Relaxed structures: amorphous SiO2/HfO2 with an oxide layer of 75% Ge and 25% Eu

Each slab has the added oxide between SiO2 below and HfO2 above. Learned potentials melted, quenched and relaxed it. DFT then relaxed only its middle, for up to 12 steps.

A slab (Eu2Ge6Hf24O111Si24), relaxed in r2SCAN:
167
Lattice="10.5 0 0 0 10.5 0 0 0 29" pbc="T T F"
O 1.002 2.716 5.209
O 2.278 7.878 5.231
O 2.104 0.169 5.272
O 9.487 4.816 5.326
O 1.642 5.239 5.338
O 3.65 2.209 5.474
O 10.461 9.365 5.534
Si 2.14 1.703 5.824
Si 0.465 4.179 5.751
Si 1.547 9.244 5.813
O 4.192 6.049 5.916
Si 2.596 6.413 5.936
O 9.032 7.354 5.917
O 7.857 9.764 5.88
O 6.905 5.936 5.974
O 5.622 3.816 6.073
O 6.033 1.217 6.246
Si 8.516 5.862 6.187
Si 9.152 8.893 6.345
Si 4.952 2.414 6.422
Si 5.515 5.344 6.589
Si 6.982 0.121 6.948
O 0.287 3.91 7.341
O 1.738 9.137 7.416
O 2.01 1.713 7.46
O 2.138 6.531 7.491
O 8.753 5.523 7.751
O 6.092 9.52 7.778
O 8.085 0.843 7.932
O 4.447 2.524 7.972
O 9.304 9.105 7.981
O 5.449 5.414 8.225
O 3.814 0.083 8.34
Si 2.284 7.912 8.313
Si 9.769 4.477 8.442
Si 3.244 1.565 8.502
O 3.886 8.082 8.562
Si 4.805 9.402 8.749
Si 8.881 10.34 8.929
O 9.333 3.161 9.307
O 10.066 0.653 9.629
O 10.437 5.455 9.598
Si 5.885 5.476 9.761
O 1.631 7.93 9.777
O 2.836 1.899 9.995
O 6.272 7.027 10.11
O 7.831 9.917 10.087
O 7.183 4.604 10.279
O 5.183 9.647 10.294
Si 9.77 2.058 10.419
O 4.705 4.875 10.65
O 8.798 7.225 10.856
Si 9.977 6.086 11.021
Si 6.566 9.924 11.055
O 2.305 4.196 11.233
O 0.581 2.341 11.286
Si 2.168 2.588 11.295
Si 7.269 7.294 11.384
Si 1.957 7.715 11.377
O 8.599 1.778 11.503
O 3.205 6.7 11.637
Si 3.538 5.13 11.729
O 0.647 6.833 11.844
Si 7.648 4.7 11.862
O 9.27 4.858 11.883
O 6.187 0.721 11.95
O 6.821 8.69 12.071
O 2.318 9.076 12.132
O 7.029 6.092 12.441
O 2.889 1.946 12.598
Ge 7.312 1.855 12.697
O 7.006 3.548 12.784
O 3.922 4.612 13.202
Eu 3.688 10.28 13.349
O 5.163 1.817 14.131
O 7.829 1.247 14.254
Hf 3.517 3.07 14.338
O 8.169 8.399 14.452
O 1.618 3.668 14.884
Eu 9.321 10.095 14.902
O 0.973 9.695 15.017
O 2.881 1.021 15.065
O 5.432 9.868 15.146
O 5.726 6.491 15.187
O 3.317 8.607 15.169
Hf 6.648 8.157 15.578
Hf 6.214 1.22 15.681
O 0.216 1.475 15.674
Si 1.518 0.49 15.77
O 0.582 6.927 15.764
O 4.725 3.728 15.859
Ge 0.411 3.218 16.016
Ge 2.276 7.428 15.953
O 3.141 5.924 16.135
Ge 4.842 5.42 16.229
O 9.17 3.512 16.275
O 7.583 10.217 16.527
O 8.089 6.879 16.656
Ge 9.817 7.36 16.913
Hf 3.951 9.712 16.891
O 4.893 0.957 17.172
O 2.007 0.417 17.323
O 9.809 9.089 17.262
O 5.479 8.425 17.371
O 2.407 8.254 17.534
O 6.987 2.13 17.568
O 0.975 3.377 17.67
Ge 8.604 2.825 17.85
O 5.733 5.5 17.827
O 9.946 6.194 18.245
Hf 8.341 10.103 18.323
O 9.479 1.373 18.456
Hf 7.75 6.055 18.535
O 2.992 4.968 18.732
O 7.758 8.261 18.826
O 8.375 4.206 18.866
O 4.055 9.754 19.032
Hf 1.589 1.615 19.062
Hf 5.332 1.662 19.07
O 3.443 2.027 19.087
Hf 1.113 5.026 19.102
Hf 5.703 8.506 19.368
Hf 2.423 8.525 19.554
O 6.551 10.475 19.628
Hf 4.654 5.262 19.672
O 4.081 7.267 19.745
O 5.686 3.457 19.892
O 1.352 10.286 19.923
O 6.403 6.575 19.981
O 1.31 6.888 19.971
O 1.022 3.319 20.06
O 2.595 1.621 21.619
O 7.842 1.617 21.607
O 2.598 5.119 21.626
O 7.845 5.124 21.61
O 2.595 8.614 21.619
O 7.844 8.616 21.614
O 0.071 1.62 21.809
O 5.316 1.61 21.807
O 0.072 5.116 21.813
O 5.321 5.113 21.816
O 0.07 8.618 21.807
O 5.319 8.61 21.814
Hf 1.189 3.368 22.108
Hf 6.432 3.362 22.091
Hf 1.19 6.867 22.104
Hf 6.438 6.863 22.101
Hf 1.187 10.367 22.099
Hf 6.433 10.362 22.096
Hf 3.851 1.609 23.204
Hf 9.098 1.617 23.193
Hf 3.854 5.11 23.209
Hf 9.099 5.116 23.196
Hf 3.851 8.608 23.204
Hf 9.102 8.617 23.196
O 2.559 3.361 23.582
O 5.003 3.356 23.626
O 7.807 3.369 23.559
O 10.247 3.365 23.628
O 2.559 6.869 23.581
O 5.003 6.858 23.631
O 7.809 6.868 23.575
O 10.248 6.869 23.622
O 2.559 10.366 23.57
O 5.002 10.359 23.629
O 7.807 10.373 23.565
O 10.248 10.367 23.622

A slab (Eu2Ge6Hf24O111Si24), relaxed in r2SCAN:
167
Lattice="10.5 0 0 0 10.5 0 0 0 29" pbc="T T F"
O 3.56 4.599 5.105
O 1.228 3.155 5.308
O 5.62 2.829 5.432
O 6.222 5.467 5.36
O 1.014 5.761 5.458
O 0.452 0.403 5.703
O 6.392 0.08 5.816
Si 5.069 4.354 5.752
Si 2.032 4.522 5.757
O 8.871 6.285 5.773
O 6.923 8.059 5.881
O 0.21 8.219 5.963
Si 7.275 6.494 6.114
Si 0.953 1.858 6.269
Si 10.4 6.647 6.26
Si 6.131 1.59 6.384
Si 10.399 9.663 6.636
Si 7.186 9.444 6.695
O 8.786 9.761 6.806
O 2.431 1.623 6.879
O 7.603 1.926 6.943
O 10.278 2.245 7.323
O 4.848 4.446 7.359
O 2.263 4.556 7.369
O 5.017 1.381 7.537
O 8.531 4.134 7.699
O 7.056 6.276 7.706
Si 8.781 2.547 7.831
O 0.083 6.417 7.87
Si 3.51 1.493 8.071
O 0.661 9.747 8.081
O 6.623 9.384 8.231
Si 3.548 4.322 8.328
O 2.363 7.976 8.527
Si 7.683 5.137 8.637
Si 1.624 6.529 8.809
O 3.064 0.186 8.88
O 3.448 2.837 8.975
Si 1.943 9.482 9.001
O 3.057 5.629 9.194
O 6.555 4.154 9.296
O 8.786 2.049 9.369
O 8.4 5.856 9.937
Si 6.623 9.41 9.87
O 0.915 6.531 10.237
O 5.12 9.73 10.429
O 7.562 0.086 10.499
O 7.013 7.965 10.519
O 1.415 9.488 10.522
Si 8.22 1.55 10.801
Si 6.198 3.89 10.872
O 4.713 3.464 11.128
Si 7.479 6.53 11.113
O 7.226 2.701 11.368
O 1.614 4.197 11.444
O 6.415 5.385 11.523
Si 1.306 5.743 11.584
O 9.374 1.349 11.937
Si 1.622 9.801 12.081
Ge 4.711 9.99 12.11
O 1.444 0.98 12.244
Eu 3.09 2.837 12.304
O 2.601 6.503 12.3
O 0.021 6.136 12.499
O 3.118 9.361 12.493
O 8.083 6.85 12.624
O 4.623 1.075 12.802
Si 0.049 1.524 13.034
O 0.529 9.063 13.007
O 5.856 9.253 13.2
O 0.238 3.042 13.52
Si 9.385 6.379 13.564
O 4.16 4.67 13.829
Ge 2.908 5.933 13.9
Hf 7.191 8.371 14.344
O 0.098 0.743 14.433
O 1.536 5.016 14.409
O 8.4 9.97 14.372
O 9.371 5.042 14.516
Ge 10.08 9.502 14.489
O 9.295 7.657 14.554
O 3.205 2.421 14.72
Si 0.232 4.146 14.709
Eu 5.181 0.745 15.039
O 5.998 6.924 14.972
Si 4.326 3.65 15.114
O 3.1 7.129 15.119
O 5.702 2.878 15.239
O 0.485 9.178 16
O 6.319 9.359 15.987
O 0.443 3.589 16.242
O 3.299 9.086 16.325
O 3.48 4.206 16.401
Hf 4.952 7.702 16.412
Ge 1.829 7.917 16.37
Hf 2.411 2.282 16.657
O 0.706 6.604 16.842
O 3.937 1.035 16.929
O 3.592 6.754 17.714
O 1.423 0.862 17.78
O 6.123 6.7 17.792
O 8.749 0.646 17.871
Hf 10.463 4.926 17.942
O 8.695 8.621 17.899
O 8.574 5.73 17.998
O 1.672 8.726 18.092
O 5.156 9.136 18.2
Hf 10.344 9.804 18.211
O 5.213 4.289 18.327
Ge 3.555 4.925 18.271
Hf 7.114 9.8 18.322
Hf 3.314 9.993 18.309
Ge 6.838 5.01 18.434
O 2.753 3.089 18.456
O 7.617 3.416 18.668
O 1.799 5.279 18.65
O 10.396 3.144 19.029
Hf 8.617 1.96 19.42
Hf 1.761 7.178 19.524
Hf 8.702 7.241 19.489
Hf 1.522 1.964 19.598
Hf 5.135 7.433 19.57
O 10.422 8.406 19.692
O 7.106 0.609 19.835
O 6.999 8.431 19.789
O 3.381 8.454 19.836
O 10.413 0.634 19.91
O 3.101 0.67 19.889
O 10.347 5.923 19.88
O 3.667 5.853 19.991
O 6.922 5.883 20.008
O 1.667 1.812 21.605
O 5.17 1.816 21.603
O 8.661 1.819 21.607
O 1.683 7.062 21.599
O 5.176 7.065 21.599
O 8.669 7.066 21.605
O 1.675 4.535 21.798
O 5.175 4.537 21.801
O 8.675 4.54 21.808
O 1.672 9.787 21.794
O 5.176 9.79 21.794
O 8.674 9.789 21.797
Hf 3.423 0.404 22.083
Hf 6.923 0.408 22.086
Hf 10.423 0.402 22.088
Hf 10.428 5.65 22.088
Hf 3.427 5.653 22.085
Hf 6.924 5.656 22.091
Hf 1.673 3.066 23.191
Hf 5.172 3.067 23.191
Hf 8.671 3.067 23.195
Hf 1.677 8.315 23.183
Hf 5.176 8.318 23.183
Hf 8.675 8.319 23.188
O 3.422 1.773 23.558
O 6.916 1.774 23.563
O 10.417 1.77 23.561
O 3.421 4.216 23.616
O 6.922 4.217 23.62
O 10.427 4.212 23.62
O 3.431 7.023 23.556
O 6.921 7.025 23.563
O 10.432 7.021 23.555
O 3.424 9.465 23.608
O 6.927 9.468 23.611
O 10.425 9.462 23.614

A slab (Eu2Ge6Hf24O111Si24), relaxed in r2SCAN:
167
Lattice="10.5 0 0 0 10.5 0 0 0 29" pbc="T T F"
O 8.038 7.598 5.312
O 9.515 9.741 5.335
O 1.297 8.131 5.397
O 1.614 5.299 5.515
O 1.598 0.231 5.562
O 8.597 4.931 5.697
O 2.584 2.646 5.811
O 6.602 9.758 5.791
Si 8.099 9.102 5.942
Si 0.568 9.525 5.895
Si 1.216 6.733 6.238
O 4.185 0.449 6.273
O 0.085 3.268 6.309
Si 1.607 3.85 6.319
Si 8.619 6.443 6.276
Si 2.69 1.112 6.394
O 10.165 6.702 6.677
Si 9.147 3.828 6.773
O 7.977 2.748 6.939
Si 5.559 10.349 6.931
O 0.426 9.484 7.521
O 7.773 6.522 7.649
O 2.138 6.81 7.573
O 8.351 9.051 7.554
O 6.371 1.012 7.678
O 2.039 4.202 7.838
O 2.243 1.185 7.964
O 9.152 0.88 8.139
Si 7.746 1.691 8.134
O 5.19 9.317 8.162
O 9.245 4.48 8.281
Si 9.56 9.828 8.309
Si 2.451 5.575 8.586
Si 8.066 5.465 8.829
O 4.051 5.562 8.831
O 6.657 4.666 8.908
Si 2.876 0.814 9.405
O 7.255 2.236 9.586
O 3.232 9.78 9.611
O 4.701 1.077 9.701
Si 5.271 4.981 9.689
Si 5.041 9.805 9.795
O 9.432 9.48 9.885
O 1.68 5.757 9.967
O 6.782 9.842 10.087
O 4.867 3.496 10.205
O 1.946 1.744 10.34
Si 5.795 2.199 10.32
O 8.464 5.666 10.392
O 5.535 6.004 10.898
Si 8.181 9.755 10.931
O 4.822 9.488 11.419
Si 1.487 5.289 11.497
O 0.039 4.6 11.631
O 8.483 0.681 11.702
Si 8.965 4.875 11.742
O 2.541 4.072 11.839
O 6.182 1.892 11.851
Ge 2.217 2.331 11.97
O 8.337 8.588 12.06
O 8.341 3.408 12.185
O 3.466 1.163 12.364
Si 7.709 1.905 12.431
O 1.544 6.67 12.366
Si 5.41 6.034 12.52
Si 4.067 10.172 12.678
O 8.721 5.977 12.9
O 3.985 6.632 12.953
O 6.417 7.176 13.051
Si 7.991 7.429 13.128
O 2.916 9.065 13.127
O 0.939 2.156 13.159
O 5.586 4.593 13.165
Si 2.656 7.448 13.268
O 5.161 10.488 13.831
O 7.598 1.6 14.062
O 8.381 7.829 14.67
Ge 1.544 2.432 14.815
O 2.643 3.737 14.829
O 2.234 7.173 14.813
Ge 6.244 0.704 14.988
O 2.631 1.019 15.075
Eu 4.738 4.162 15.104
O 7.088 5.28 15.566
O 5.894 2.228 15.892
O 0.2 2.431 15.939
Eu 8.511 3.577 15.913
Ge 8.199 6.619 15.921
O 6.463 9.822 16.011
O 4.529 6.179 16.14
O 9.664 5.66 16.183
Ge 3.243 7.35 16.214
O 0.909 9.269 16.215
Ge 2.327 10.237 16.162
O 3.697 9.097 16.356
O 7.451 7.157 17.475
O 4.59 4.024 17.695
O 2.227 7.092 17.659
O 1.931 0.591 17.754
O 4.54 0.678 17.789
O 7.145 3.896 17.784
O 9.841 0.549 17.912
O 9.711 3.864 17.851
O 1.713 4.018 17.865
Hf 5.719 9.539 17.887
O 7.06 0.731 17.993
Hf 0.385 5.671 18.049
Hf 5.712 5.768 18.01
O 10.04 7.559 17.994
Hf 0.453 2.279 18.144
Hf 5.725 2.315 18.147
O 4.955 7.631 18.128
Hf 0.385 9.346 18.183
Hf 3.096 4.082 19.31
Hf 8.419 7.515 19.339
Hf 8.4 0.54 19.402
Hf 3.205 0.615 19.388
Hf 8.346 3.978 19.418
Hf 3.296 7.568 19.413
O 4.26 5.741 19.506
O 9.479 5.712 19.522
O 4.24 2.367 19.605
O 6.957 9.162 19.588
O 4.229 9.409 19.562
O 9.503 2.274 19.67
O 6.942 5.796 19.726
O 1.727 9.205 19.696
O 9.439 9.28 19.672
O 1.703 2.222 19.777
O 1.685 5.795 19.784
O 6.927 2.374 19.862
O 2.824 0.526 21.443
O 8.075 0.525 21.447
O 2.822 4.026 21.445
O 8.074 4.025 21.449
O 2.824 7.526 21.442
O 8.076 7.524 21.447
O 0.296 0.525 21.635
O 5.546 0.526 21.639
O 0.294 4.026 21.64
O 5.544 4.024 21.639
O 0.295 7.526 21.639
O 5.548 7.524 21.638
Hf 1.41 2.277 21.926
Hf 6.662 2.276 21.931
Hf 1.41 5.777 21.926
Hf 6.661 5.774 21.93
Hf 1.411 9.276 21.924
Hf 6.662 9.275 21.929
Hf 4.074 0.524 23.029
Hf 9.327 0.524 23.03
Hf 4.073 4.023 23.03
Hf 9.324 4.025 23.033
Hf 4.075 7.524 23.026
Hf 9.325 7.525 23.032
O 2.779 2.277 23.401
O 8.031 2.277 23.406
O 2.778 5.78 23.4
O 8.029 5.777 23.405
O 2.78 9.279 23.399
O 8.03 9.278 23.404
O 5.221 2.275 23.456
O 10.472 2.274 23.453
O 5.219 5.773 23.451
O 10.472 5.776 23.454
O 5.221 9.274 23.452
O 10.473 9.276 23.452

A slab (Eu2Ge6Hf24O111Si24), relaxed in r2SCAN:
167
Lattice="10.5 0 0 0 10.5 0 0 0 29" pbc="T T F"
O 6.117 7.909 5.132
O 3.55 8.438 5.071
O 8.722 7.001 5.303
O 0.806 8.001 5.265
O 2.307 5.9 5.512
O 5.354 0.035 5.73
Si 2.321 7.546 5.693
O 6.654 5.325 5.773
Si 4.986 8.916 5.757
Si 7.18 6.887 5.863
O 6.625 2.439 6.135
Si 10.06 7.42 6.169
O 7.717 10.283 6.599
Si 6.469 0.862 6.655
O 0.992 3.598 6.706
Si 6.401 3.985 6.716
Si 1.484 5.181 6.76
O 0.138 6.085 6.93
O 9.618 8.591 7.221
O 4.889 4.062 7.285
O 7.299 7.582 7.349
O 2.421 7.739 7.308
O 4.834 8.659 7.364
Si 8.091 9.01 7.586
O 7.447 4.266 7.915
Si 1.266 2.675 8.041
O 2.571 5.163 7.986
O 0.709 1.144 8.153
O 2.889 2.609 8.232
Si 3.432 8.661 8.158
O 2.777 10.134 8.15
O 6.251 1.048 8.28
Si 3.678 4.028 8.352
O 10.419 3.467 8.796
Si 8.754 3.579 8.934
Si 1.612 0.189 9.105
O 7.979 9.732 9.056
O 8.393 2.013 9.229
Si 7.398 0.743 9.38
O 3.718 8.297 9.716
O 3.959 4.094 9.919
O 0.79 9.512 9.87
O 8.651 4.527 10.245
O 2.306 1.091 10.266
O 6.758 0.78 10.838
O 4.343 6.269 11.157
Si 3.493 7.629 11.184
O 1.85 7.52 11.334
Si 4.33 4.696 11.352
Si 0.998 8.93 11.383
O 5.719 3.989 11.665
Si 2.741 0.791 11.788
Si 9.073 4.761 11.779
O 4.343 0.732 11.953
O 9.038 6.38 12.067
O 10.093 8.803 12.149
Si 5.96 0.679 12.225
O 1.936 9.962 12.214
O 10.482 4.163 12.388
O 4.035 8.345 12.518
O 2.136 1.983 12.69
O 8.033 3.938 12.735
O 3.377 4.485 12.684
Si 6.512 3.54 12.998
O 6.356 9.813 12.97
O 6.316 1.946 13.188
Ge 9.693 7.503 13.239
Ge 2.802 3.159 13.716
Si 10.368 3.865 14.014
Hf 5.163 8.734 14.101
O 9.989 2.31 14.236
O 5.96 4.381 14.252
O 0.526 7.18 14.324
O 8.405 7.844 14.444
O 1.489 4.088 14.459
O 4.944 6.814 14.783
O 9.512 4.884 14.869
O 9.002 10.352 14.863
O 3.729 2.491 14.99
Eu 2.403 6.179 15.001
O 3.914 9.862 15.122
Si 5.59 5.437 15.413
Si 8.108 9.157 15.46
Ge 9.594 1.333 15.627
O 6.497 9.25 15.656
O 4.183 4.822 16.061
Eu 9.491 6.481 16.327
O 5.643 1.654 16.431
O 6.809 5.566 16.441
Ge 4.512 0.273 16.469
O 0.556 1.171 16.586
O 1.175 5.683 16.615
O 8.301 1.836 16.671
Ge 4.201 3.069 16.695
O 8.574 8.671 16.924
O 3.362 1.415 17.269
O 4.959 9.813 17.865
O 5.448 3.562 18.008
Hf 6.95 1.942 18.093
O 2.9 3.618 18.071
Hf 1.471 1.762 18.231
O 8.153 6.743 18.309
O 5.583 7.016 18.327
O 0.417 3.528 18.385
O 8.006 3.67 18.431
O 0.325 7.185 18.416
O 2.754 7.182 18.429
Hf 6.784 8.644 18.379
O 7.518 0.039 18.542
O 2.13 10.14 18.509
Hf 1.472 5.305 18.583
Hf 6.707 5.283 18.567
Ge 1.5 8.536 18.999
O 10.397 1.432 19.528
O 5.216 1.603 19.575
Hf 4.005 10.455 19.708
Hf 4.121 3.412 19.8
Hf 9.425 3.458 19.81
Hf 4.208 7.026 19.837
Hf 9.051 0.018 19.893
Hf 9.348 7 19.878
O 10.455 8.993 19.9
O 5.23 5.155 19.989
O 10.465 5.283 20.001
O 5.233 8.84 20.023
O 2.713 1.792 20.169
O 2.731 5.172 20.236
O 7.931 8.631 20.189
O 8.013 1.835 20.285
O 7.952 5.305 20.335
O 2.698 8.649 20.378
O 3.862 3.502 21.926
O 9.111 3.499 21.924
O 3.863 6.991 21.925
O 9.111 6.996 21.924
O 3.865 10.491 21.92
O 9.118 10.493 21.924
O 1.332 3.494 22.115
O 6.583 3.496 22.119
O 1.333 6.993 22.116
O 6.584 6.994 22.121
O 1.338 10.494 22.123
O 6.588 10.492 22.113
Hf 2.449 1.746 22.405
Hf 7.701 1.746 22.401
Hf 2.452 5.245 22.407
Hf 7.701 5.245 22.407
Hf 2.452 8.743 22.402
Hf 7.704 8.743 22.406
Hf 5.114 3.494 23.511
Hf 10.363 3.494 23.509
Hf 5.115 6.992 23.512
Hf 10.366 6.993 23.51
Hf 5.117 10.492 23.504
Hf 10.364 10.493 23.512
O 1.008 1.746 23.934
O 3.818 1.747 23.876
O 6.259 1.741 23.926
O 9.065 1.748 23.877
O 1.012 5.242 23.933
O 6.263 5.241 23.936
O 3.819 5.251 23.885
O 9.07 5.251 23.882
O 1.014 8.742 23.932
O 3.821 8.745 23.875
O 6.264 8.746 23.933
O 9.072 8.746 23.882

A slab (Eu2Ge6Hf24O111Si24), relaxed in r2SCAN:
167
Lattice="10.5 0 0 0 10.5 0 0 0 29" pbc="T T F"
O 10.174 3.996 5.145
O 0.719 6.55 5.212
O 10.313 9.225 5.305
O 7.575 3.194 5.446
O 9.475 1.37 5.536
O 2.319 4.42 5.523
O 6.128 1.006 5.622
O 4.923 3.544 5.797
Si 0.816 5 5.777
Si 9.132 2.937 5.853
Si 0.765 8.012 5.916
O 2.261 8.677 5.976
Si 6.217 2.586 6.124
O 4.152 6.164 6.065
Si 10.264 0.127 6.189
O 5.412 8.695 6.199
Si 3.755 4.588 6.296
O 3.888 0.28 6.376
O 1.303 0.606 6.405
Si 5.433 10.312 6.517
Si 2.505 10.096 6.778
Si 4.936 7.294 6.942
O 0.504 5.069 7.375
O 6.242 6.45 7.389
O 9.269 3.171 7.457
O 0.287 7.834 7.46
O 6.409 2.52 7.749
O 9.679 10.195 7.652
O 8.171 8.088 7.81
O 3.454 4.271 7.86
O 6.099 10.469 8
Si 9.75 4.507 8.242
O 4.032 7.667 8.246
Si 9.619 8.668 8.21
O 8.523 5.543 8.368
Si 7.463 6.754 8.382
O 2.544 9.824 8.37
Si 6.594 1.3 8.81
O 3.658 1.821 9.024
Si 3.499 3.436 9.258
Si 3.319 8.722 9.252
O 8.134 1.315 9.381
O 10.164 4.259 9.771
O 6.817 7.134 9.81
O 9.78 8.459 9.784
O 2.125 3.568 10.103
O 4.786 4.001 10.136
O 4.312 9.705 10.062
Si 4.218 0.835 10.235
O 5.787 1.307 10.211
O 2.307 7.974 10.26
O 10.498 1.861 10.63
Si 0.639 3.371 10.715
Si 8.962 1.31 10.787
Si 9.418 8.779 11.324
Si 6.896 6.954 11.4
O 8.921 10.306 11.41
O 3.476 1.137 11.601
Si 5.413 4.332 11.595
O 6.711 5.335 11.617
Si 1.733 7.874 11.771
O 8.281 2.283 11.891
O 8.282 7.709 11.867
O 1.409 6.328 12.039
O 0.351 8.675 12.081
O 5.645 7.615 12.19
O 0.618 3.904 12.253
O 4.176 5.02 12.395
O 5.844 3.055 12.52
O 2.887 8.484 12.765
Si 7.219 2.292 13.101
Si 0.688 5.309 13.089
Ge 4.417 7.909 13.395
Eu 4.394 1.114 13.518
O 6.631 0.896 13.584
O 9.828 5.799 13.728
Ge 3.612 4.742 14.016
O 5.042 9.385 14.141
O 3.358 2.989 14.219
O 7.769 3.205 14.343
O 1.862 5.201 14.303
O 4.018 6.585 14.467
O 8.131 9.248 15.013
O 3.117 0.879 15.422
Ge 6.377 9.553 15.376
Eu 8.581 6.267 15.462
O 9.429 1.405 15.67
O 0.394 9.501 15.718
O 4.006 4.611 15.815
Ge 8.456 2.875 15.919
Ge 9.313 10.194 15.947
O 6.768 5.189 16.121
O 9.457 4.293 16.238
Hf 2.581 6.225 16.229
O 6.139 0.508 16.272
Hf 2.983 2.776 16.297
O 6.027 8.097 16.255
O 3.023 8.168 16.426
O 0.561 6.67 16.498
Hf 2.197 9.991 16.468
O 1.824 4.315 17.094
O 1.587 1.389 17.357
O 7.535 2.612 17.385
O 4.589 2.78 17.501
Hf 5.55 4.854 17.502
O 3.972 6.178 17.709
O 9.078 9.703 17.651
O 3.941 10.131 17.74
O 8.946 6.472 17.774
Hf 0.095 4.948 17.906
Hf 4.84 8.076 17.942
Hf 0.027 7.917 18.129
Hf 5.517 0.999 18.166
O 10.175 2.978 18.425
O 1.395 9.384 18.359
O 6.203 6.7 18.582
O 6.33 9.507 18.651
Ge 0.569 1.536 18.843
O 0.869 6.441 19
O 6.804 4.394 19.171
Hf 8.211 2.923 19.325
Hf 8.044 9.972 19.423
O 7.021 1.285 19.507
Hf 7.877 6.234 19.476
Hf 2.942 10.11 19.57
O 9.498 1.032 19.739
O 9.276 4.74 19.813
O 9.088 8.138 19.787
O 4.041 8.388 19.811
O 4.356 0.998 19.862
O 1.626 1.108 20.08
O 2.939 2.918 21.539
O 8.19 2.92 21.543
O 2.93 6.404 21.542
O 8.18 6.404 21.544
O 2.937 9.908 21.541
O 8.189 9.908 21.542
O 0.213 2.91 21.733
O 5.464 2.913 21.736
O 0.207 6.406 21.738
O 5.456 6.412 21.743
O 0.213 9.905 21.73
O 5.459 9.909 21.737
Hf 4.349 1.163 22.025
Hf 9.6 1.157 22.024
Hf 4.343 4.661 22.029
Hf 9.59 4.657 22.029
Hf 4.343 8.159 22.029
Hf 9.595 8.155 22.026
Hf 1.681 2.909 23.121
Hf 6.932 2.912 23.126
Hf 1.676 6.405 23.125
Hf 6.927 6.41 23.129
Hf 1.679 9.905 23.121
Hf 6.93 9.909 23.123
O 0.532 1.155 23.548
O 2.971 1.161 23.49
O 8.223 1.162 23.49
O 2.967 4.658 23.499
O 8.217 4.661 23.505
O 2.968 8.157 23.496
O 8.22 8.157 23.494
O 5.783 1.161 23.551
O 0.525 4.656 23.555
O 5.776 4.661 23.558
O 0.528 8.158 23.554
O 5.778 8.164 23.559
